Relaxed surfaces of BiGd3O6 (P-3m1)

Miller indices refer to the conventional cell with roughly a = 3.8 Å, c = 23.8 Å. A slab's termination, or an adsorbate's site, needn't be the most stable one. Unless it was free, the lattice is the bulk crystal's, which may come from another functional.

A (0001) slab (8 Bi, 24 Gd and 48 O atoms), relaxed in r2SCAN:
80
Lattice="7.5029 0 0 3.7514 6.4977 0 0 0 37.575" pbc="T T F"
O 2.473 0.645 7.235
O 6.808 4.051 7.236
O 3.838 5.095 7.232
O 5.621 1.096 7.571
Bi 9.594 5.524 8.25
Bi 3.719 1.941 8.254
Bi 7.305 2.322 8.253
Bi 5.622 5.429 8.287
O 3.803 0.555 9.866
O 6.063 2.939 9.866
O 10.749 6.286 9.866
O 9.37 3.258 10.127
Gd 5.621 1.094 11.4
Gd 2.01 1.181 11.415
Gd 7.5 4.177 11.415
Gd 3.599 4.422 11.416
O 5.62 5.425 11.845
O 7.548 2.056 12.086
O 3.823 2.283 12.086
O 9.241 5.44 12.086
O 1.958 1.083 13.735
O 7.442 4.27 13.735
O 3.709 4.424 13.739
O 5.62 1.093 13.823
Gd 5.622 5.426 14.326
Gd 7.534 2.113 14.39
Gd 3.78 2.239 14.389
Gd 9.296 5.423 14.389
O 0.051 0.034 15.839
O 5.578 3.3 15.837
O 9.369 3.256 15.809
O 7.481 6.446 15.834
Gd 1.867 1.082 17.286
Gd 5.62 1.092 17.288
Gd 3.756 4.348 17.274
Gd 7.482 4.351 17.286
O 3.747 2.169 17.886
O 7.491 2.178 17.897
O 5.621 5.429 17.926
O 9.37 5.427 17.886
O 1.864 1.1 19.631
O 5.623 1.091 19.619
O 3.742 4.338 19.59
O 7.495 4.339 19.631
Gd 3.744 2.186 20.23
Gd 7.494 2.177 20.228
Gd 5.607 5.419 20.242
Gd 9.383 5.415 20.231
O 3.745 0.013 21.708
O 5.56 3.235 21.678
O 9.384 3.321 21.683
O 3.785 6.467 21.679
Gd 1.831 1.03 23.127
Gd 5.58 1.156 23.126
Gd 7.57 4.344 23.127
Gd 3.741 4.341 23.19
O 7.494 2.176 23.693
O 3.654 2.186 23.782
O 5.653 5.342 23.777
O 9.423 5.496 23.782
O 1.789 0.985 25.43
O 5.565 1.213 25.431
O 7.625 4.326 25.43
O 3.743 4.341 25.671
Gd 3.601 2.088 26.101
Gd 7.493 2.175 26.116
Gd 5.764 5.344 26.1
Gd 9.365 5.589 26.101
O 3.743 0.01 27.389
O 7.051 0.33 27.651
O 1.809 2.714 27.651
O 6.117 3.481 27.65
Bi 3.741 4.339 29.23
Bi 5.81 0.948 29.264
Bi 1.893 1.329 29.263
Bi 7.272 4.243 29.266
O 7.493 2.173 29.945
O 3.138 2.625 30.282
O 5.526 4.673 30.284
O 10.06 5.717 30.281

A (01-12) slab (16 Bi, 48 Gd and 96 O atoms), relaxed in r2SCAN with the first 72 atoms held:
160
Lattice="7.5029 0 0 0 24.6441 0 0 0 29.5613" pbc="T T F"
O 1.876 6.419 12.372
O 5.627 6.419 12.372
O 0 10.354 12.419
O 3.751 10.354 12.419
O 0 18.573 12.418
O 3.751 18.573 12.418
O 0 1.903 12.483
O 3.751 1.903 12.483
O 1.876 14.294 12.465
O 5.627 14.294 12.465
O 1.876 22.49 12.47
O 5.627 22.49 12.47
Gd 1.876 12.041 13.08
Gd 5.627 12.041 13.08
Bi 0 24.265 13.107
Bi 3.751 24.265 13.107
Bi 1.876 2.949 13.32
Bi 5.627 2.949 13.32
Gd 0 15.173 13.347
Gd 3.751 15.173 13.347
O 1.876 0.667 13.944
O 5.627 0.667 13.944
O 0 4.724 13.958
O 3.751 4.724 13.958
O 1.876 8.641 14.01
O 5.627 8.641 14.01
O 0 12.92 13.963
O 3.751 12.92 13.963
O 1.876 16.86 14.008
O 5.627 16.86 14.008
O 0 20.795 14.056
O 3.751 20.795 14.056
Gd 1.876 6.391 14.625
Gd 5.627 6.391 14.625
Gd 0 18.548 14.67
Gd 3.751 18.548 14.67
Gd 0 9.523 14.891
Gd 3.751 9.523 14.891
Gd 1.876 21.68 14.936
Gd 5.627 21.68 14.936
O 0 7.275 15.506
O 3.751 7.275 15.506
O 1.876 2.759 15.617
O 5.627 2.759 15.617
O 1.876 11.21 15.553
O 5.627 11.21 15.553
O 0 15.15 15.599
O 3.751 15.15 15.599
O 1.876 19.429 15.552
O 5.627 19.429 15.552
O 0 23.347 15.604
O 3.751 23.347 15.604
Bi 1.876 0.478 16.241
Bi 5.627 0.478 16.241
Gd 0 12.898 16.214
Gd 3.751 12.898 16.214
Bi 0 3.805 16.454
Bi 3.751 3.805 16.454
Gd 1.876 16.029 16.481
Gd 5.627 16.029 16.481
O 0 1.524 17.078
O 3.751 1.524 17.078
O 1.876 5.58 17.092
O 5.627 5.58 17.092
O 0 9.498 17.144
O 3.751 9.498 17.144
O 1.876 13.777 17.097
O 5.627 13.777 17.097
O 0 17.717 17.142
O 3.751 17.717 17.142
O 1.876 21.652 17.19
O 5.627 21.652 17.19
O 1.853 7.003 7.742
O 5.645 7.003 7.745
O 3.748 3.395 8.049
O 7.495 3.293 8.066
Gd 1.884 4.811 8.356
Gd 5.611 4.812 8.358
Gd 3.749 7.862 8.624
Gd 7.501 7.827 8.662
O 7.501 5.67 9.345
O 3.747 5.774 9.256
O 1.671 0.693 9.381
O 5.832 0.659 9.406
O 0.003 13.398 9.375
O 3.755 13.395 9.371
O 1.863 9.653 9.472
O 5.644 9.654 9.473
Bi 1.89 23.326 9.657
Bi 5.613 23.296 9.717
Bi 7.494 2.093 9.786
Bi 3.746 2.37 9.908
Gd 0.002 11.228 10.011
Gd 3.754 11.233 10.013
Gd 1.881 14.282 10.243
Gd 5.632 14.283 10.244
O 2.132 3.842 10.575
O 5.366 3.846 10.575
O 0.021 23.175 10.673
O 3.731 23.597 10.732
O 0.001 7.807 10.915
O 3.753 7.837 10.88
O 1.881 12.095 10.885
O 5.627 12.096 10.885
O 1.883 19.921 10.886
O 5.622 19.93 10.89
O 3.746 16.101 11.022
O 7.498 16.105 11.02
Gd -0.001 5.612 11.533
Gd 3.751 5.585 11.452
Gd 1.872 17.723 11.567
Gd 5.632 17.729 11.566
Gd 1.882 8.711 11.747
Gd 5.623 8.711 11.747
Gd 0.009 20.832 11.805
Gd 3.747 20.801 11.82
Gd 0.004 7.269 17.741
Gd 3.743 7.238 17.756
Gd 1.869 19.359 17.814
Gd 5.631 19.359 17.814
Gd 1.88 10.348 17.995
Gd 5.622 10.342 17.995
Gd 3.752 22.458 18.028
Gd 0.001 22.486 18.109
O 0.006 11.97 18.539
O 3.756 11.966 18.541
O 3.751 20.264 18.646
O 1.868 8.15 18.676
O 5.632 8.14 18.672
O 1.87 15.975 18.676
O 5.628 15.975 18.676
O 7.502 20.233 18.681
O 0.021 4.474 18.829
O 3.73 4.895 18.888
O 1.619 24.229 18.986
O 5.888 24.224 18.986
Gd 1.87 13.788 19.318
Gd 5.623 13.787 19.317
Gd 7.5 16.838 19.548
Gd 3.75 16.842 19.55
Bi 0.005 1.057 19.653
Bi 3.76 1.333 19.775
Bi 5.642 4.774 19.844
Bi 1.862 4.744 19.905
O 1.889 18.417 20.089
O 5.61 18.416 20.088
O 2.081 2.734 20.18
O 5.423 2.767 20.155
O 3.748 14.672 20.186
O 7.5 14.675 20.19
O 3.753 22.401 20.217
O 0.005 22.296 20.306
Gd 0.003 20.208 20.938
Gd 3.753 20.244 20.9
Gd 1.867 23.259 21.205
Gd 5.643 23.259 21.203
O 0.003 0.032 21.512
O 3.759 0.133 21.495
O 1.899 21.068 21.819
O 5.609 21.067 21.816

A (01-13) slab (8 Bi, 24 Gd and 48 O atoms), relaxed in r2SCAN with the first 31 atoms held:
80
Lattice="3.7514 0 0 -1.8757 25.6925 0 0 0 28.3114" pbc="T T F"
O 1.876 9.05 11.815
Gd 1.876 13.927 12.156
O 1.876 19.599 12.172
O 0 5.022 12.296
Gd 0 10.786 12.274
O 0 15.683 12.607
Gd 0 20.579 12.941
O 1.876 0.553 12.958
O 1.876 11.772 13.04
Gd 1.876 17.438 13.058
O 1.876 22.334 13.391
Gd 0 1.539 13.724
O 0 7.303 13.702
O 0 18.418 13.826
Gd 0 24.09 13.842
O 1.876 3.275 14.183
Bi 1.876 8.443 14.405
O 1.876 14.177 14.395
Bi 0 5.114 14.599
O 1.876 25.073 14.609
O 0 10.282 14.821
Gd 0 15.16 15.162
O 0 20.831 15.178
O 1.876 6.254 15.302
Gd 1.876 12.018 15.28
O 1.876 16.915 15.613
Gd 1.876 21.811 15.947
O 0 1.786 15.964
O 0 13.004 16.046
Gd 0 18.671 16.064
O 0 23.567 16.397
O 0 4.868 8.194
Bi 1.876 6.124 8.427
O 1.876 11.671 8.416
Bi 0 2.739 8.707
O 0 7.921 8.956
Gd 0 12.678 9.177
O 0 18.297 9.215
O 1.876 3.498 9.344
Gd 1.876 9.631 9.314
O 1.876 14.556 9.722
O 1.876 24.87 9.935
Gd 1.876 19.258 9.967
O 0 10.545 10.058
Gd 0 16.209 10.136
O 1.876 6.017 10.54
O 0 21.225 10.521
Gd 1.876 0.108 10.722
O 0 2.033 10.787
O 1.876 17.186 10.857
Gd 1.876 22.776 10.93
Bi 0 7.293 11.448
O 0 12.923 11.355
O 0 23.812 11.643
Bi 1.876 3.91 11.706
O 1.876 8.876 16.56
Gd 1.876 2.816 16.786
O 1.876 19.671 16.81
Gd 1.876 25.337 16.906
O 0 4.367 17.256
O 0 15.412 17.325
Bi 0 9.77 17.454
O 1.876 0.597 17.637
O 1.876 11.61 17.688
Bi 1.876 6.531 18.035
Gd 1.876 16.372 18.117
O 1.876 22.025 18.116
Gd 0 13.31 18.254
O 0 18.041 18.438
O 0 7.761 18.455
Gd 0 23.019 18.885
O 1.876 2.88 18.956
O 1.876 14.352 19.022
Gd 1.876 19.955 19.029
O 1.876 24.599 19.226
Gd 0 3.945 19.662
O 1.876 5.417 19.815
O 0 20.927 19.779
Gd 1.876 0.89 19.881
O 0 1.821 20.626

A (01-11) slab (8 Bi, 24 Gd and 48 O atoms), relaxed in r2SCAN with the first 30 atoms held:
80
Lattice="3.7514 0 0 -1.8757 23.993 0 0 0 27.9274" pbc="T T F"
O 0 14.095 11.701
O 1.876 4.412 11.932
Gd 1.876 20.655 11.898
Gd 0 11.781 12.017
O 1.876 18.343 12.214
O 0 8.289 12.495
Gd 1.876 14.851 12.691
Gd 0 5.978 12.811
O 0 22.221 12.777
O 1.876 12.538 13.007
O 0 2.248 13.32
Gd 1.876 9.048 13.484
O 0 16.438 13.567
Bi 1.876 23.897 13.641
O 1.876 6.74 13.8
O 1.876 20.333 14.128
Bi 1.876 3.175 14.287
O 0 10.635 14.36
Gd 1.876 18.024 14.443
O 1.876 0.832 14.607
O 1.876 14.535 14.92
Gd 0 21.095 15.117
O 0 4.852 15.151
Gd 1.876 12.221 15.236
O 0 18.783 15.433
O 1.876 8.729 15.714
Gd 0 15.291 15.91
Gd 1.876 6.417 16.03
O 1.876 22.661 15.996
O 0 12.978 16.226
Bi 2.398 2.389 7.809
O 1.85 19.318 7.776
O 3.603 0.72 8.248
O 1.863 14.838 8.175
Gd 1.862 17.074 8.25
O -0.141 3.984 8.477
O -0.011 9.901 8.569
Gd -0.019 20.114 8.702
Gd 1.866 10.995 8.993
O -0.015 17.682 9.054
O 1.855 7.491 9.313
Gd -0.011 14.489 9.48
O 1.792 21.719 9.569
Gd 1.857 5.339 9.652
O -0.009 12.355 9.67
O 1.881 2.258 9.827
Bi 0.681 23.546 9.782
Gd -0.02 8.315 10.13
O -0.028 6.021 10.594
O 1.871 16.08 10.563
O -0.012 19.813 10.863
Bi 0.029 2.689 11.092
O 1.873 10.307 11.126
O -0.011 0.46 11.294
Gd -0.002 17.541 11.351
O 1.865 2.62 16.634
Gd -0.002 9.532 16.577
Bi 1.904 0.391 16.835
O 1.873 16.765 16.802
O -0.012 7.259 17.064
O -0.028 21.051 17.333
O 1.871 10.993 17.364
Gd -0.02 18.758 17.797
O 0.005 0.821 18.1
Bi 0.681 3.526 18.146
O -0.009 14.717 18.257
Gd 1.857 21.733 18.275
O 1.792 5.353 18.359
Gd -0.011 12.584 18.448
O 1.855 19.582 18.614
O -0.015 9.391 18.873
Gd 1.866 16.077 18.934
Gd -0.019 6.958 19.226
O -0.011 17.171 19.358
O -0.141 23.089 19.45
O 1.728 2.359 19.68
Gd 1.862 9.999 19.678
O 1.863 12.234 19.753
Bi 0.522 0.691 20.119
O 1.85 7.754 20.152

A (10-10) slab (16 Bi, 48 Gd and 96 O atoms), relaxed in r2SCAN with the first 72 atoms held:
160
Lattice="7.5029 0 0 -3.7514 23.772 0 0 0 28.3754" pbc="T T F"
O 0 0.789 12.022
O 3.751 0.789 12.022
Gd 0 4.553 12.022
Gd 3.751 4.553 12.022
O 0 6.886 12.022
O 3.751 6.886 12.022
Gd 0 10.411 12.022
Gd 3.751 10.411 12.022
O 0 12.746 12.022
O 3.751 12.746 12.022
Gd 0 16.268 12.022
Gd 3.751 16.268 12.022
O 0 18.598 12.022
O 3.751 18.598 12.022
Bi 0 22.195 12.022
Bi 3.751 22.195 12.022
Bi 1.876 1.577 13.105
Bi 5.627 1.577 13.105
O 1.876 5.174 13.105
O 5.627 5.174 13.105
Gd 1.876 7.504 13.105
Gd 5.627 7.504 13.105
O 1.876 11.026 13.105
O 5.627 11.026 13.105
Gd -1.876 13.361 13.105
Gd 1.876 13.361 13.105
O -1.876 16.886 13.105
O 1.876 16.886 13.105
Gd -1.876 19.219 13.105
Gd 1.876 19.219 13.105
O -1.876 22.983 13.105
O 1.876 22.983 13.105
O 0 3.121 14.188
O 3.751 3.121 14.188
O 0 8.957 14.188
O 3.751 8.957 14.188
O 0 14.815 14.188
O 3.751 14.815 14.188
O 0 20.651 14.188
O 3.751 20.651 14.188
O 1.876 0.789 15.271
O 5.627 0.789 15.271
Gd 1.876 4.553 15.271
Gd 5.627 4.553 15.271
O 1.876 6.886 15.271
O 5.627 6.886 15.271
Gd 1.876 10.411 15.271
Gd 5.627 10.411 15.271
O -1.876 12.746 15.271
O 1.876 12.746 15.271
Gd -1.876 16.268 15.271
Gd 1.876 16.268 15.271
O -1.876 18.598 15.271
O 1.876 18.598 15.271
Bi -1.876 22.195 15.271
Bi 1.876 22.195 15.271
Bi 0 1.577 16.354
Bi 3.751 1.577 16.354
O 0 5.174 16.354
O 3.751 5.174 16.354
Gd 0 7.504 16.354
Gd 3.751 7.504 16.354
O 0 11.026 16.354
O 3.751 11.026 16.354
Gd 0 13.361 16.354
Gd 3.751 13.361 16.354
O 0 16.886 16.354
O 3.751 16.886 16.354
Gd 0 19.219 16.354
Gd 3.751 19.219 16.354
O 0 22.983 16.354
O 3.751 22.983 16.354
O 0 3.046 8.095
O 3.752 3.046 8.095
Bi -1.874 22.08 8.068
Bi 1.877 22.08 8.068
O 0.001 9.057 8.34
O 3.752 9.057 8.34
O -1.872 14.094 8.591
O 1.879 14.094 8.591
O 1.878 6.569 8.737
O 5.629 6.569 8.737
O 1.877 0.156 8.843
O 5.629 0.156 8.843
Gd 1.876 4.37 8.764
Gd 5.628 4.37 8.764
O -1.875 18.655 8.842
O 1.877 18.655 8.842
Gd 1.877 10.068 8.905
Gd 5.629 10.068 8.905
Gd -1.875 16.283 8.924
Gd 1.876 16.283 8.924
O 0.001 21.525 9.019
O 3.753 21.525 9.019
Bi -0.003 1.6 9.624
Bi 3.749 1.6 9.624
Gd 0.002 7.262 9.685
Gd 3.754 7.262 9.685
O 0.001 11.362 9.735
O 3.753 11.362 9.735
O 0 16.751 9.809
O 3.752 16.751 9.809
O 0.002 4.982 9.945
O 3.753 4.982 9.945
Gd 0.003 13.496 9.856
Gd 3.754 13.496 9.856
Gd 0.002 19.301 9.91
Gd 3.753 19.301 9.91
O 1.879 2.864 10.641
O 5.631 2.864 10.641
O 1.877 9.091 10.931
O 5.628 9.091 10.931
O -1.877 14.919 11.119
O 1.875 14.919 11.119
O -1.876 20.678 11.232
O 1.875 20.678 11.232
O 1.876 3.094 17.144
O 5.627 3.094 17.144
O 1.877 8.853 17.256
O 5.628 8.853 17.256
O -1.877 14.681 17.444
O 1.875 14.681 17.444
O -1.879 20.908 17.734
O 1.872 20.908 17.734
O -0.002 18.79 18.43
O 3.75 18.79 18.43
Gd -0.002 4.471 18.466
Gd 3.749 4.471 18.466
Gd -0.003 10.276 18.52
Gd 3.749 10.276 18.52
O 0 7.021 18.566
O 3.751 7.021 18.566
O -0.001 12.41 18.64
O 3.75 12.41 18.64
Gd -0.002 16.51 18.69
Gd 3.749 16.51 18.69
Bi 0.003 22.172 18.751
Bi 3.754 22.172 18.751
O -0.001 2.247 19.357
O 3.75 2.247 19.357
O 1.875 5.117 19.534
O 5.626 5.117 19.534
Gd 1.875 7.489 19.452
Gd 5.627 7.489 19.452
Gd -1.877 13.704 19.47
Gd 1.874 13.704 19.47
O -1.877 23.616 19.532
O 1.874 23.616 19.533
O -1.878 17.203 19.639
O 1.874 17.203 19.639
Gd -1.876 19.402 19.611
Gd 1.875 19.402 19.611
O 1.872 9.678 19.784
O 5.624 9.678 19.784
O -0.001 14.715 20.035
O 3.751 14.715 20.035
Bi 1.874 1.692 20.307
Bi 5.626 1.692 20.307
O 0 20.726 20.281
O 3.751 20.726 20.281

A (11-23) slab (12 Bi, 36 Gd and 72 O atoms), relaxed in r2SCAN with the first 48 atoms held:
120
Lattice="6.4977 0 0 -3.2488 24.429 0 0 0 26.1383" pbc="T T F"
O 5.415 5.405 11.005
O 0 13.552 11.006
Gd 1.083 6.006 11.147
O 1.083 21.933 11.062
Gd 2.166 14.966 11.341
O -1.083 23.468 11.425
O 3.249 7.42 11.482
O 4.332 15.568 11.483
Bi 1.083 24.235 11.607
Gd -1.083 8.835 11.817
O 2.166 17.233 11.877
O 0 1.309 11.963
O 1.083 9.434 11.958
Gd -2.166 17.838 12.02
Gd 2.166 2.702 12.293
O 4.332 3.307 12.436
O -1.083 11.107 12.355
O 0 19.232 12.35
Gd 1.083 11.706 12.496
Bi 2.166 20.734 12.706
O 2.166 4.973 12.83
O 3.249 13.12 12.831
O -2.166 21.501 12.887
Gd 4.332 5.574 12.972
Gd -1.083 14.534 13.166
O 0 6.988 13.307
O 1.083 15.136 13.308
O 2.166 23.036 13.251
Bi -2.166 23.803 13.432
Gd 2.166 8.403 13.642
O -1.083 16.801 13.703
O 3.249 0.877 13.788
O 4.332 9.001 13.784
Gd 1.083 17.406 13.846
Gd 5.415 2.27 14.118
O 2.166 10.675 14.18
O 3.249 18.8 14.176
O 1.083 2.875 14.261
Gd 4.332 11.274 14.322
Bi -1.083 20.302 14.531
O 5.415 4.541 14.655
O 0 12.688 14.656
O 1.083 21.069 14.713
Gd 1.083 5.142 14.798
Gd 2.166 14.102 14.991
O 3.249 6.556 15.132
O 4.332 14.703 15.133
O -1.083 22.604 15.076
O 2.685 1.383 7.555
Bi 4.828 1.38 7.627
Gd 2.501 15.907 7.847
O -1.937 16.434 7.803
O 2.34 18.004 8.238
O 3.725 8.304 8.307
O 1.144 10.403 8.277
Gd -1.033 9.681 8.44
O 4.482 3.288 8.544
Gd -2.022 18.651 8.604
O -1.024 12.039 8.732
Gd 2.198 3.375 8.814
O 0.26 1.789 8.883
Gd 1.092 12.46 8.951
Bi 1.705 21.941 8.967
O 1.293 24.096 9.033
O -0.17 19.951 9.064
Bi 1.751 0.244 9.217
O 2.357 5.549 9.221
O 3.141 14.153 9.233
O -2.766 22.125 9.274
Gd 4.242 6.549 9.449
O 1.064 15.89 9.495
Gd -1.112 15.33 9.587
O -0.117 8.005 9.786
Gd 2.171 9.262 9.869
O -1.007 17.511 10.116
Gd 1.125 18.302 10.136
O 4.313 10.01 10.245
O 2.918 1.698 10.335
O 2.154 11.569 10.542
O 3.441 19.459 10.499
Gd 5.546 2.997 10.592
O 1.065 3.787 10.677
Gd 4.358 12.178 10.68
Bi -1.328 21.191 10.743
Bi 1.328 23.347 15.395
Gd 5.388 7.931 15.459
O 2.184 16.321 15.461
Gd 4.201 17.111 15.546
O 6.306 0.649 15.639
O 1.095 8.539 15.597
O 0.331 18.41 15.803
O -1.064 10.098 15.894
Gd 2.124 1.806 16.003
O 4.256 2.597 16.022
Gd 1.078 10.846 16.269
O 3.366 12.103 16.352
O 2.185 4.218 16.643
Gd 4.361 4.779 16.551
Gd -0.993 13.559 16.69
O 0.108 5.955 16.905
O 0.892 14.559 16.917
Bi 1.498 19.864 16.921
O 2.765 22.411 16.864
O 3.419 0.158 17.075
O -1.294 20.44 17.106
Gd 2.157 7.649 17.187
Bi -1.706 22.596 17.171
Gd 1.05 16.733 17.325
O 2.989 18.319 17.256
O 4.272 8.07 17.407
Gd 5.271 1.458 17.535
O -1.233 16.82 17.594
Gd 4.282 10.427 17.699
O -0.476 11.804 17.831
O 0.909 2.105 17.9
O 2.105 9.705 17.861
O 5.186 3.675 18.335
Gd 0.748 4.201 18.292
Bi -1.58 18.727 18.511
O 0.563 18.725 18.583

A (11-29) slab (16 Bi, 48 Gd and 96 O atoms), relaxed in r2SCAN with the first 60 atoms held:
160
Lattice="6.4977 0 0 -3.2488 29.1564 0 0 0 28.4595" pbc="T T F"
O 5.415 2.356 12.1
O 0 12.079 12.102
Bi -2.166 25.012 12.084
O 1.083 21.997 12.244
Gd -1.083 28.524 12.278
O 5.415 9.306 12.434
O 0 19.01 12.423
Gd 1.083 2.86 12.457
Gd 2.166 6.316 12.611
O 1.083 29.031 12.638
Gd 1.083 9.808 12.79
O -1.083 16.249 12.763
Gd 2.166 13.264 12.944
O 4.332 6.818 12.967
O 0 26.271 12.978
Gd 1.083 16.756 13.123
O -1.083 23.283 13.157
O 3.249 4.045 13.299
O 4.332 13.768 13.301
Bi 2.166 20.268 13.317
O 2.166 1.27 13.629
O 3.249 10.993 13.631
Bi 1.083 23.926 13.613
O -2.166 20.911 13.773
Gd 2.166 27.438 13.807
Gd 4.332 1.774 13.987
O 2.166 8.22 13.963
O 3.249 17.923 13.952
Gd 5.415 5.23 14.14
O -2.166 27.945 14.167
Gd 4.332 8.722 14.319
O 2.166 15.163 14.292
O 1.083 5.732 14.497
Gd -1.083 12.178 14.473
O 3.249 25.185 14.507
Gd 4.332 15.67 14.652
O 2.166 22.197 14.686
O 0 2.959 14.828
O 1.083 12.681 14.831
Bi -1.083 19.182 14.846
Bi -2.166 22.84 15.143
O 5.415 0.184 15.158
O 0 9.907 15.161
O 1.083 19.825 15.303
Gd -1.083 26.352 15.337
Gd 1.083 0.688 15.516
O 5.415 7.134 15.492
O 0 16.837 15.481
Gd 2.166 4.144 15.67
O 1.083 26.859 15.696
Gd 1.083 7.636 15.848
O -1.083 14.077 15.822
O 4.332 4.646 16.026
Gd 2.166 11.092 16.002
O 0 24.099 16.037
Gd 1.083 14.584 16.182
O -1.083 21.111 16.216
O 3.249 1.873 16.357
O 4.332 11.595 16.36
Bi 2.166 18.096 16.375
Gd 5.752 2.612 7.856
O 1.29 3.225 8.004
Gd -0.627 9.374 8.224
O 1.373 10.088 8.329
O 2.028 26.842 8.303
O 0.124 0.644 8.567
Gd -0.596 16.26 8.552
Bi -0.808 23.63 8.622
O 1.405 16.956 8.674
Bi -2.568 27.568 8.721
O 0.297 7.396 8.93
O -0.965 25.712 8.873
O 5.507 4.417 8.975
O 1.131 23.893 9.192
Gd 2.156 1.565 9.338
O -0.906 11.221 9.345
O 0.335 14.254 9.274
Gd 1.077 5.065 9.45
O 4.339 2.052 9.45
Gd 2.212 8.415 9.702
O -0.88 18.11 9.658
O 4.405 8.87 9.779
Gd 1.126 11.942 9.753
O 0.455 21.076 9.785
Gd 2.245 15.317 10.039
Bi 0.843 26.382 9.961
O -0.022 28.446 10.046
O 4.437 15.754 10.094
Gd 1.157 18.826 10.122
Bi 2.15 22.308 10.309
O 3.066 6.158 10.39
O 2.17 3.439 10.581
O -1.52 23.422 10.552
Gd 5.386 0.5 10.732
O 3.09 13.045 10.732
O 3.407 27.551 10.804
Gd 4.336 3.997 10.851
O 2.199 10.329 10.923
Gd 5.436 7.365 11.086
O 3.088 19.899 11.093
O 1.085 1.02 11.17
Gd 4.358 10.904 11.182
O 2.243 17.214 11.272
Gd -1.039 14.284 11.429
O 1.06 7.93 11.531
Gd 4.387 17.875 11.497
O -0.01 5.152 11.63
Bi -0.999 21.391 11.695
O 2.443 24.109 11.77
O 1.065 14.865 11.871
O -1.065 28.243 16.588
O 4.054 19 16.689
O 3.259 8.8 16.83
Bi 0.999 21.717 16.764
O 2.189 6.021 16.928
Gd 2.111 25.233 16.963
Gd 1.039 28.824 17.031
O -2.243 25.894 17.187
Gd 5.389 3.048 17.278
O 2.164 12.932 17.289
Gd 4.311 6.587 17.374
O 3.41 23.209 17.366
O 1.05 3.623 17.537
Gd -1.087 9.955 17.609
O 0.159 0.907 17.727
Gd 4.36 13.452 17.727
O 3.089 15.558 17.654
O 1.079 10.513 17.879
O 1.519 19.686 17.908
O 0.183 7.793 18.07
Bi -2.151 20.8 18.151
Gd -1.157 24.282 18.337
O 0.023 14.663 18.414
O 2.061 27.354 18.366
Gd -2.245 27.791 18.42
Bi -0.844 16.727 18.498
Gd 2.123 2.009 18.706
O 5.341 5.082 18.681
O -0.456 22.032 18.675
Gd 1.037 5.537 18.757
O 0.88 24.998 18.801
Gd 2.172 8.887 19.01
O -1.09 11.9 19.009
O 4.154 2.731 19.115
Gd 1.093 12.386 19.122
O -0.335 28.854 19.185
O -1.133 19.215 19.268
O 2.952 6.556 19.529
O 4.24 9.535 19.484
O 0.963 17.397 19.588
Bi 2.566 15.54 19.737
Bi 0.806 19.48 19.837
O -1.405 26.152 19.785
O 3.124 13.308 19.891
Gd 0.596 26.848 19.907
O 1.875 3.864 20.131
Gd 3.876 4.577 20.235
O 4.467 16.267 20.156
O 1.959 10.727 20.456
Gd 3.995 11.34 20.604
